Relaxed point defects in Hg3I2As4O12 (P-1)

Each is one defect in a periodic cell, named by the atoms that it adds and removes. Nearby atoms may have rearranged, and its site needn't be the most stable one. Unless it was free, the lattice is the bulk crystal's, which may come from another functional.

As in place of one I atom (As17Hg12I7O48, charge -2), loosely relaxed in r2SCAN+rVV10:
84
Lattice="-9.6548 -0.0018 -0.0114 -4.8263 8.4436 -0.0205 0.2717 -1.0552 -16.8606" pbc="T T T"
Hg -4.571 -1.042 -16.791
Hg 0.25 -1.042 -16.786
Hg -2.181 3.132 -16.789
Hg -6.971 3.178 -16.805
O -10.934 4.79 -15.456
O -8.507 5.777 -15.457
O -8.515 0.581 -15.405
O -3.688 0.565 -15.401
O -6.093 1.573 -15.417
O -1.284 1.551 -15.39
O -8.871 3.167 -15.437
O -4.05 3.174 -15.354
O -6.089 4.804 -15.401
O -3.692 5.779 -15.427
O -11.297 7.398 -15.411
O -6.446 7.414 -15.394
As -7.013 0.384 -14.362
As -9.444 4.573 -14.401
As -11.853 5.971 -14.379
As -7.025 6.017 -14.369
As -2.218 0.363 -14.292
As -4.601 1.748 -14.313
As -9.452 1.783 -14.349
As -4.602 4.593 -14.329
O -10.049 3.193 -13.376
O -7.934 4.771 -13.404
O -10.33 5.814 -13.396
O -12.477 7.399 -13.394
O -5.536 0.543 -13.345
O -0.682 0.553 -13.329
O -7.935 1.59 -13.342
O -3.11 1.587 -13.324
O -5.249 3.177 -13.33
O -3.103 4.79 -13.342
O -5.52 5.813 -13.331
O -7.655 7.376 -13.345
Hg -13.925 7.451 -11.755
Hg -6.817 3.269 -11.733
Hg -9.053 6.275 -11.223
Hg -10.646 3.289 -10.725
I -11.255 7.788 -10.18
I -3.65 3.119 -10.092
I -1.384 -0.527 -9.982
As -8.343 4.139 -9.948
I -8.172 -0.15 -7.074
I -3.37 -0.143 -7.055
I -5.691 4.024 -7.083
I -10.473 4.245 -7.027
Hg -7.465 4.199 -5.153
Hg -5.119 -0.04 -5.129
Hg -0.249 -0.022 -5.117
Hg -2.658 4.211 -5.132
O -6.619 -0.021 -3.582
O -1.783 -0.018 -3.589
O -8.7 1.594 -3.585
O -3.874 1.59 -3.586
O -11.112 2.588 -3.596
O -6.289 2.583 -3.584
O -9.013 4.205 -3.604
O -4.199 4.201 -3.601
O -11.111 5.819 -3.594
O -6.284 5.817 -3.594
O -13.522 6.805 -3.59
O -8.697 6.812 -3.592
As -9.62 2.788 -2.555
As -4.796 2.78 -2.553
As -9.619 5.625 -2.556
As -7.206 7.006 -2.556
As -7.214 1.403 -2.54
As -2.381 1.403 -2.546
As -4.794 5.624 -2.549
As -12.034 7 -2.548
O -7.805 -0.018 -1.552
O -2.972 -0.014 -1.557
O -10.219 4.207 -1.576
O -5.389 4.203 -1.569
O -10.53 1.572 -1.53
O -5.702 1.567 -1.52
O -8.117 2.622 -1.521
O -3.289 2.622 -1.526
O -12.941 5.779 -1.529
O -8.111 5.79 -1.53
O -10.524 6.845 -1.531
O -5.7 6.843 -1.528

As in place of one I atom (As17Hg12I7O48, charge +1, atomic moments summing to 0.5 μB), relaxed in r2SCAN+rVV10:
84
Lattice="-9.6548 -0.0018 -0.0114 -4.8263 8.4436 -0.0205 0.2717 -1.0552 -16.8606" pbc="T T T"
O -8.562 0.576 -15.374
O -3.74 0.594 -15.395
O -6.148 1.605 -15.359
O -1.308 1.629 -15.382
O -8.881 3.205 -15.364
O -4.072 3.209 -15.361
O -10.976 4.796 -15.428
O -6.143 4.812 -15.416
O -8.559 5.839 -15.438
O -3.74 5.835 -15.395
O -11.312 7.441 -15.358
O -6.462 7.44 -15.397
As -2.228 0.414 -14.375
As -9.465 4.632 -14.394
As -4.658 4.615 -14.358
As -11.888 6.006 -14.395
As -7.061 6.031 -14.395
As -7.075 0.412 -14.329
As -9.455 1.798 -14.343
As -4.647 1.809 -14.343
O -7.978 4.841 -13.365
O -10.395 5.825 -13.378
O -7.648 7.454 -13.365
O -5.555 0.593 -13.3
O -0.745 0.615 -13.319
O -7.973 1.613 -13.3
O -3.154 1.603 -13.336
O -10.06 3.234 -13.323
O -5.274 3.225 -13.309
O -3.152 4.822 -13.337
O -5.574 5.828 -13.345
O -12.471 7.424 -13.309
Hg -11.645 3.202 -11.861
Hg -14.075 7.431 -11.879
Hg -9.353 7.525 -11.921
Hg -6.696 3.642 -11.534
I -3.587 2.606 -9.886
I -10.216 6.074 -9.901
I -5.974 7.367 -9.795
As -7.757 4.427 -9.327
I -5.843 3.858 -7.225
I -7.978 -0.037 -6.971
I -3.201 -0.106 -6.933
I -10.414 3.832 -6.924
Hg -5.083 -0.047 -5.116
Hg -0.206 0.008 -5.116
Hg -7.48 4.156 -5.122
Hg -2.556 4.183 -5.05
O -6.606 -0.015 -3.57
O -1.763 -0.008 -3.584
O -8.701 1.601 -3.559
O -3.864 1.597 -3.587
O -11.098 2.592 -3.562
O -6.288 2.589 -3.594
O -9.009 4.209 -3.57
O -4.201 4.21 -3.641
O -11.107 5.819 -3.582
O -6.294 5.814 -3.623
O -13.52 6.819 -3.606
O -8.705 6.819 -3.584
As -4.787 2.791 -2.572
As -4.798 5.631 -2.585
As -12.036 7.012 -2.556
As -7.204 7.015 -2.577
As -7.207 1.405 -2.54
As -2.376 1.403 -2.539
As -9.613 2.794 -2.523
As -9.616 5.634 -2.541
O -2.961 -0.01 -1.554
O -5.379 4.212 -1.594
O -7.792 -0.012 -1.54
O -10.536 1.588 -1.496
O -5.701 1.594 -1.521
O -8.108 2.618 -1.495
O -3.293 2.628 -1.525
O -10.201 4.217 -1.543
O -12.954 5.794 -1.544
O -8.109 5.814 -1.521
O -10.537 6.84 -1.515
O -5.704 6.833 -1.55
Hg -4.86 0.036 -0.02
Hg -0.024 0.01 -0.016
Hg -7.25 4.242 -0.023
Hg -2.451 4.229 -0.024

As in place of one I atom (As17Hg12I7O48, charge -1, atomic moments summing to 0.5 μB), loosely relaxed in r2SCAN+rVV10:
84
Lattice="-9.6548 -0.0018 -0.0114 -4.8263 8.4436 -0.0205 0.2717 -1.0552 -16.8606" pbc="T T T"
Hg -9.424 7.386 -16.853
Hg 0.245 -1.043 -16.826
Hg -6.998 3.162 -16.845
Hg -2.17 3.164 -16.838
O -8.55 0.58 -15.387
O -3.718 0.569 -15.413
O -6.126 1.569 -15.408
O -1.296 1.584 -15.409
O -8.876 3.19 -15.405
O -4.07 3.189 -15.387
O -10.966 4.794 -15.428
O -6.133 4.802 -15.424
O -8.56 5.809 -15.425
O -3.729 5.812 -15.419
O -11.318 7.403 -15.37
O -6.481 7.421 -15.374
As -7.055 0.389 -14.353
As -4.625 1.777 -14.352
As -9.48 4.583 -14.362
As -4.636 4.598 -14.359
As -11.889 5.973 -14.362
As -7.061 5.998 -14.389
As -2.222 0.414 -14.345
As -9.469 1.805 -14.337
O -10.075 3.198 -13.353
O -5.284 3.187 -13.359
O -7.973 4.813 -13.364
O -10.381 5.815 -13.361
O -5.57 5.806 -13.356
O -5.554 0.57 -13.339
O -0.718 0.571 -13.335
O -7.956 1.595 -13.33
O -3.144 1.593 -13.344
O -3.158 4.799 -13.344
O -12.488 7.415 -13.334
O -7.655 7.421 -13.342
Hg -14.042 7.384 -11.841
Hg -9.189 7.444 -11.825
Hg -6.791 3.284 -11.709
Hg -10.56 3.395 -10.699
I -3.549 2.967 -10.151
I -10.959 7.327 -9.923
I -6.127 7.322 -9.899
As -8.226 3.999 -9.809
I -3.256 -0.026 -6.978
I -8.102 0.053 -7.023
I -5.643 3.963 -7.045
I -10.428 4.204 -6.966
Hg -7.454 4.165 -5.162
Hg -5.067 -0.035 -5.122
Hg -0.25 -0.018 -5.126
Hg -2.656 4.17 -5.136
O -6.602 -0.036 -3.593
O -1.77 -0.032 -3.584
O -8.693 1.578 -3.58
O -3.864 1.58 -3.573
O -11.105 2.573 -3.585
O -6.28 2.569 -3.578
O -8.998 4.188 -3.597
O -4.191 4.186 -3.6
O -11.106 5.798 -3.597
O -6.284 5.801 -3.594
O -13.522 6.795 -3.604
O -8.694 6.801 -3.593
As -9.611 2.775 -2.553
As -9.612 5.608 -2.563
As -4.791 5.609 -2.56
As -12.03 6.988 -2.567
As -7.203 6.996 -2.559
As -7.203 1.383 -2.545
As -2.372 1.388 -2.538
As -4.789 2.772 -2.546
O -7.792 -0.034 -1.558
O -10.204 4.193 -1.57
O -5.383 4.193 -1.564
O -2.963 -0.027 -1.549
O -10.522 1.56 -1.518
O -5.696 1.556 -1.513
O -8.111 2.596 -1.516
O -3.284 2.606 -1.515
O -12.94 5.776 -1.538
O -8.111 5.786 -1.527
O -10.527 6.823 -1.536
O -5.697 6.825 -1.533

As in place of one I atom (As17Hg12I7O48, charge +5, atomic moments summing to 0.7 μB), relaxed in r2SCAN+rVV10:
84
Lattice="-9.6548 -0.0018 -0.0114 -4.8263 8.4436 -0.0205 0.2717 -1.0552 -16.8606" pbc="T T T"
O -10.916 4.73 -15.396
O -6.031 4.752 -15.361
O -8.376 5.81 -15.383
O -11.157 7.372 -15.397
O -6.293 7.45 -15.356
O -3.623 0.539 -15.322
O -8.384 0.576 -15.282
O -10.877 1.615 -15.281
O -6.014 1.613 -15.312
O -8.826 3.18 -15.296
O -3.914 3.179 -15.319
O -3.642 5.827 -15.331
As -9.395 4.679 -14.49
As -6.829 0.316 -14.386
As -9.375 1.721 -14.366
As -11.797 5.994 -14.353
As -6.855 6.047 -14.414
As -2.144 0.366 -14.287
As -4.487 1.789 -14.296
As -4.515 4.57 -14.335
O -10.244 5.822 -13.405
O -0.576 0.545 -13.25
O -5.429 0.572 -13.264
O -3.007 1.578 -13.257
O -5.133 3.195 -13.261
O -7.91 4.666 -13.301
O -3.024 4.811 -13.262
O -5.463 5.772 -13.302
O -7.516 7.357 -13.303
O -12.326 7.457 -13.306
O -7.882 1.756 -13.22
O -9.81 3.176 -13.029
As -8.139 3.246 -12.204
Hg -4.523 7.417 -11.876
Hg -9.324 7.565 -11.74
Hg -11.679 3.438 -11.513
Hg -5.018 3.776 -10.947
I -10.395 5.69 -10.151
I -3.4 1.537 -9.977
I -5.041 6.144 -9.562
I -9.579 0.354 -7.615
I -5.486 0.118 -7.475
I -7.955 5.055 -7.25
I -10.979 3.788 -7.165
Hg -9.634 0.017 -5.009
Hg -4.723 -0.01 -5.005
Hg -7.182 4.085 -4.959
Hg -12.16 4.348 -4.926
O -6.308 2.68 -3.558
O -4.222 4.286 -3.571
O -6.31 5.872 -3.554
O -13.557 6.92 -3.564
O -1.793 0.044 -3.527
O -6.642 0.075 -3.509
O -3.895 1.64 -3.536
O -8.737 1.67 -3.527
O -11.147 2.667 -3.52
O -9.079 4.283 -3.519
O -11.144 5.909 -3.534
O -8.732 6.907 -3.536
As -2.38 1.448 -2.504
As -7.249 1.464 -2.504
As -9.66 2.889 -2.494
As -4.797 2.864 -2.522
As -9.651 5.686 -2.499
As -4.818 5.707 -2.526
As -12.049 7.122 -2.513
As -7.224 7.082 -2.525
O -7.813 0.073 -1.452
O -2.962 0.051 -1.475
O -10.558 1.67 -1.453
O -5.75 1.702 -1.493
O -8.147 2.689 -1.47
O -3.325 2.653 -1.478
O -10.237 4.29 -1.458
O -5.364 4.279 -1.52
O -12.981 5.906 -1.512
O -8.147 5.887 -1.483
O -10.56 6.906 -1.467
O -5.742 6.877 -1.479
Hg -9.635 0.028 -0.085
Hg -4.792 0.108 -0.103
Hg -2.451 4.249 -0.098
Hg -7.196 4.265 -0.092

As in place of one Hg atom (As17Hg11I8O48, charge +3), loosely relaxed in r2SCAN+rVV10:
84
Lattice="-9.6548 -0.0018 -0.0114 -4.8263 8.4436 -0.0205 0.2717 -1.0552 -16.8606" pbc="T T T"
O -8.434 0.471 -15.468
O -3.657 0.512 -15.402
O -6.045 1.578 -15.39
O -1.246 1.558 -15.446
O -8.819 3.108 -15.414
O -3.961 3.148 -15.353
O -6.092 4.739 -15.444
O -10.859 4.804 -15.404
O -3.653 5.735 -15.376
O -8.487 5.83 -15.426
O -11.136 7.38 -15.353
O -6.379 7.378 -15.389
As -9.382 1.635 -14.489
As -9.311 4.551 -14.502
As -11.82 6.011 -14.457
As -6.946 0.378 -14.368
As -2.162 0.358 -14.369
As -4.636 4.526 -14.423
As -6.958 5.984 -14.387
As -4.54 1.71 -14.341
O -0.639 0.544 -13.393
O -7.938 1.557 -13.388
O -10.087 3.254 -13.377
O -7.89 4.745 -13.409
O -5.444 5.746 -13.358
O -12.415 7.372 -13.385
O -5.49 0.553 -13.304
O -3.047 1.56 -13.335
O -5.139 3.158 -13.315
O -12.594 4.728 -13.323
O -7.559 7.374 -13.347
O -10.373 5.638 -13.155
As -11.161 4.187 -12.251
Hg -6.699 3.159 -11.818
Hg -13.916 7.527 -11.802
Hg -8.906 7.499 -11.607
I -1.326 -0.517 -10.026
I -8.472 3.267 -9.978
I -10.972 7.25 -9.996
I -4.68 2.71 -7.267
I -6.159 5.246 -7.16
I -3.267 -0.071 -7.075
I -7.975 0.002 -6.977
I -10.283 4.258 -6.923
Hg -5.117 -0.141 -5.125
Hg -0.143 0.003 -5.092
Hg -7.543 4.228 -5.115
Hg -2.536 4.208 -5.119
O -3.897 1.573 -3.655
O -4.19 4.216 -3.663
O -6.628 -0.014 -3.575
O -1.775 -0.024 -3.628
O -8.731 1.601 -3.571
O -11.126 2.603 -3.604
O -6.334 2.621 -3.641
O -11.118 5.827 -3.561
O -6.291 5.808 -3.61
O -13.522 6.825 -3.592
O -8.712 6.802 -3.599
O -9.042 4.203 -3.538
As -7.234 1.419 -2.571
As -2.4 1.397 -2.611
As -4.806 2.792 -2.65
As -4.788 5.624 -2.595
As -7.206 7.003 -2.594
As -9.652 2.794 -2.539
As -9.631 5.633 -2.528
As -12.039 7.02 -2.545
O -2.959 -0.013 -1.593
O -5.728 1.621 -1.572
O -3.329 2.591 -1.584
O -5.357 4.203 -1.613
O -7.792 0 -1.535
O -10.579 1.592 -1.534
O -8.147 2.603 -1.504
O -10.222 4.215 -1.521
O -12.961 5.807 -1.524
O -8.122 5.822 -1.516
O -10.539 6.85 -1.497
O -5.713 6.82 -1.546
Hg -4.785 0.061 -0.132
Hg -7.17 4.175 -0.14
Hg -2.453 4.168 -0.116
Hg -4.864 8.424 -0.136

As in place of one Hg atom (As17Hg11I8O48, charge +1), loosely relaxed in r2SCAN+rVV10:
84
Lattice="-9.6548 -0.0018 -0.0114 -4.8263 8.4436 -0.0205 0.2717 -1.0552 -16.8606" pbc="T T T"
As -9.464 -0.891 -16.831
O -8.567 0.492 -15.513
O -8.46 5.806 -15.454
O -6.317 7.444 -15.493
O -3.658 0.569 -15.433
O -6.086 1.561 -15.44
O -1.269 1.624 -15.441
O -8.832 3.185 -15.401
O -4.01 3.184 -15.387
O -10.89 4.795 -15.436
O -6.059 4.787 -15.449
O -3.671 5.842 -15.448
O -11.24 7.396 -15.411
As -6.981 0.355 -14.405
As -2.166 0.418 -14.402
As -9.435 1.784 -14.413
As -4.587 1.767 -14.381
As -9.392 4.619 -14.39
As -4.567 4.614 -14.398
As -11.815 5.984 -14.403
As -6.968 5.975 -14.421
O -7.926 1.555 -13.453
O -7.566 7.414 -13.46
O -5.503 0.57 -13.362
O -0.67 0.577 -13.387
O -3.088 1.582 -13.358
O -10.006 3.194 -13.362
O -5.197 3.197 -13.364
O -7.892 4.803 -13.377
O -3.077 4.795 -13.377
O -10.311 5.818 -13.375
O -5.482 5.824 -13.392
O -12.438 7.41 -13.388
Hg -11.5 3.196 -11.763
Hg -6.663 3.182 -11.763
Hg -13.923 7.425 -11.775
Hg -9.071 7.419 -11.795
I -8.548 3.051 -9.964
I -10.988 7.381 -9.991
I -6.216 7.386 -9.999
I -3.716 3.19 -9.932
I -8.122 0.014 -6.937
I -3.299 0.042 -6.928
I -10.502 4.172 -6.914
I -5.697 4.298 -6.946
Hg -5.143 -0.006 -5.088
Hg -0.321 0.001 -5.093
Hg -7.551 4.216 -5.114
Hg -2.728 4.214 -5.102
O -6.632 0.002 -3.481
O -1.795 0.005 -3.484
O -8.731 1.601 -3.476
O -3.891 1.614 -3.506
O -6.315 2.619 -3.511
O -9.039 4.213 -3.513
O -4.202 4.233 -3.512
O -11.156 5.825 -3.513
O -6.314 5.836 -3.493
O -8.734 6.836 -3.526
O -13.563 6.854 -3.517
O -11.118 2.583 -3.403
As -7.223 1.428 -2.473
As -2.428 1.399 -2.45
As -9.609 2.811 -2.453
As -4.814 2.814 -2.493
As -9.656 5.644 -2.501
As -4.819 5.665 -2.482
As -12.073 7.031 -2.489
As -7.242 7.024 -2.491
O -3.003 -0.005 -1.467
O -10.209 4.217 -1.47
O -5.381 4.238 -1.488
O -12.987 5.842 -1.452
O -8.158 5.833 -1.456
O -10.576 6.843 -1.455
O -7.851 0.024 -1.442
O -5.728 1.614 -1.444
O -8.126 2.635 -1.422
O -3.317 2.612 -1.425
O -5.732 6.899 -1.428
O -10.51 1.516 -1.327
Hg -4.853 0.008 -0.005
Hg -12.096 4.273 -0.031
Hg -7.231 4.253 -0.014
